Relaxed structures: P63/mmc Zr(0001) on Fm-3m CaS(100)

9 cells of Zr(0001) on 5 of CaS(100), with [1-100] along [001]; the film is strained by +1.4% and −2.4% in the plane and +0.3% along its normal. The learned potential PET-MAD placed the film on the substrate, for up to three pairs of terminations. DFT then relaxed up to 6 Å on each side of the interface, with the rest of the substrate held and the rest of the film rigid, and the same atoms of each slab alone.

The interface (Ca35S35Zr45), relaxed in r2SCAN+rVV10:
115
Lattice="4.0193 4.0193 0 -12.0579 8.0386 0 0 0 44.8" pbc="T T F"
S -2.006 2.008 7.275
S -6.026 6.027 7.275
S -2.006 6.027 7.275
S -10.045 10.046 7.275
S -6.026 10.046 7.275
Ca -4.016 4.017 7.356
Ca 0.003 4.017 7.356
Ca -12.054 8.036 7.356
Ca -8.035 8.036 7.356
Ca -4.016 8.036 7.356
S 0 -0.001 10.149
Ca -2.007 2.009 10.115
S -4.019 4.019 10.149
S 0 4.019 10.149
Ca -6.027 6.028 10.115
Ca -2.007 6.028 10.115
S -8.038 8.038 10.149
S -4.019 8.038 10.149
Ca -10.046 10.047 10.115
Ca -6.027 10.048 10.115
Ca 0 0 12.972
S -2.01 2.01 12.972
S 2.01 2.01 12.972
Ca -4.019 4.019 12.972
Ca 0 4.019 12.972
S -6.029 6.029 12.972
S -2.01 6.029 12.972
Ca -8.039 8.039 12.972
Ca -4.019 8.039 12.972
S -6.029 10.048 12.972
S 0 0 15.814
Ca -2.01 2.01 15.814
Ca 2.01 2.01 15.814
S -4.019 4.019 15.814
S 0 4.019 15.814
Ca -6.029 6.029 15.814
Ca -2.01 6.029 15.814
S -8.039 8.039 15.814
S -4.019 8.039 15.814
Ca -6.029 10.048 15.814
Ca 0 0 18.656
S -2.01 2.01 18.656
S 2.01 2.01 18.656
Ca -4.019 4.019 18.656
Ca 0 4.019 18.656
S -6.029 6.029 18.656
S -2.01 6.029 18.656
Ca -8.039 8.039 18.656
Ca -4.019 8.039 18.656
S -6.029 10.048 18.656
S -8.022 8.057 21.434
S 0.004 0.014 21.514
Ca -2.01 2.015 21.502
Ca 2.016 2.019 21.497
S -4.026 4.029 21.493
S 0.009 4.016 21.495
Ca -6.021 6.037 21.498
Ca -2.008 6.029 21.503
S -4.008 8.044 21.514
Ca -6.012 10.068 21.476
Ca -7.984 8.093 24.156
S -2.047 2.041 24.339
Ca 0.038 3.979 24.303
Ca -4.069 4.056 24.299
S -1.989 5.991 24.341
S -5.989 10.092 24.292
Ca -0.001 0.029 24.373
S -6.076 6.105 24.372
Ca -3.995 8.042 24.372
S -9.973 10.004 24.368
Zr -5.823 10.267 26.937
Zr -2.378 2.332 26.974
Zr -1.753 5.617 26.979
Zr -6.765 6.486 27.001
Zr -9.585 9.329 26.988
Zr 0.445 3.4 27.64
Zr -4.664 4.426 27.635
Zr 3.709 4.005 27.685
Zr -4.065 7.728 27.681
Zr -7.309 8.772 29.356
Zr -2.751 4.204 29.816
Zr 0.178 5.306 29.811
Zr -0.786 1.907 29.926
Zr 2.36 2.732 29.941
Zr -8.348 5.652 29.874
Zr -5.313 6.384 29.938
Zr -2.129 7.258 29.922
Zr -10.426 7.741 29.87
Zr -2.609 2.31 32.442
Zr 0.517 3.203 32.442
Zr 3.643 4.097 32.442
Zr -4.842 4.543 32.442
Zr -1.716 5.436 32.442
Zr -7.075 6.776 32.442
Zr -3.949 7.669 32.442
Zr -9.308 9.009 32.442
Zr -6.182 9.902 32.442
Zr -0.771 1.915 35.053
Zr 2.355 2.809 35.053
Zr -3.004 4.148 35.053
Zr 0.122 5.041 35.053
Zr -5.237 6.381 35.053
Zr -2.111 7.274 35.053
Zr -10.596 7.721 35.053
Zr -7.47 8.614 35.053
Zr -4.344 9.507 35.053
Zr -2.618 2.319 37.484
Zr 0.508 3.212 37.484
Zr 3.634 4.105 37.484
Zr -4.851 4.552 37.484
Zr -1.725 5.445 37.484
Zr -7.084 6.785 37.484
Zr -3.958 7.678 37.484
Zr -9.317 9.018 37.484
Zr -6.191 9.911 37.484

The strained slab of P63/mmc Zr(0001) alone (Zr45), relaxed in r2SCAN+rVV10:
45
Lattice="4.0193 4.0193 0 -12.0579 8.0386 0 0 0 24" pbc="T T F"
Zr -2.509 2.416 6.957
Zr 0.628 3.312 6.953
Zr 3.749 4.196 6.956
Zr -4.733 4.654 6.953
Zr -1.609 5.536 6.958
Zr -6.966 6.874 6.956
Zr -3.849 7.775 6.955
Zr -9.21 9.118 6.955
Zr -6.069 10.014 6.955
Zr -0.66 2.049 9.367
Zr 2.464 2.942 9.374
Zr -2.897 4.281 9.374
Zr 0.231 5.172 9.374
Zr -8.254 5.62 9.375
Zr -5.126 6.515 9.373
Zr -2.001 7.409 9.366
Zr -10.487 7.854 9.375
Zr -7.361 8.747 9.364
Zr -2.529 2.401 12.002
Zr 0.598 3.295 12.002
Zr 3.724 4.188 12.002
Zr -4.762 4.634 12.002
Zr -1.635 5.527 12.002
Zr -6.995 6.867 12.002
Zr -3.868 7.76 12.002
Zr -9.227 9.1 12.002
Zr -6.101 9.993 12.002
Zr -0.691 2.006 14.613
Zr 2.435 2.9 14.613
Zr -2.924 4.239 14.613
Zr 0.202 5.133 14.613
Zr -8.283 5.579 14.613
Zr -5.157 6.472 14.613
Zr -2.031 7.366 14.613
Zr -10.516 7.812 14.613
Zr -7.39 8.705 14.613
Zr -2.538 2.41 17.044
Zr 0.588 3.303 17.044
Zr 3.715 4.196 17.044
Zr -4.771 4.643 17.044
Zr -1.645 5.536 17.044
Zr -7.003 6.876 17.044
Zr -3.877 7.769 17.044
Zr -9.236 9.109 17.044
Zr -6.11 10.002 17.044
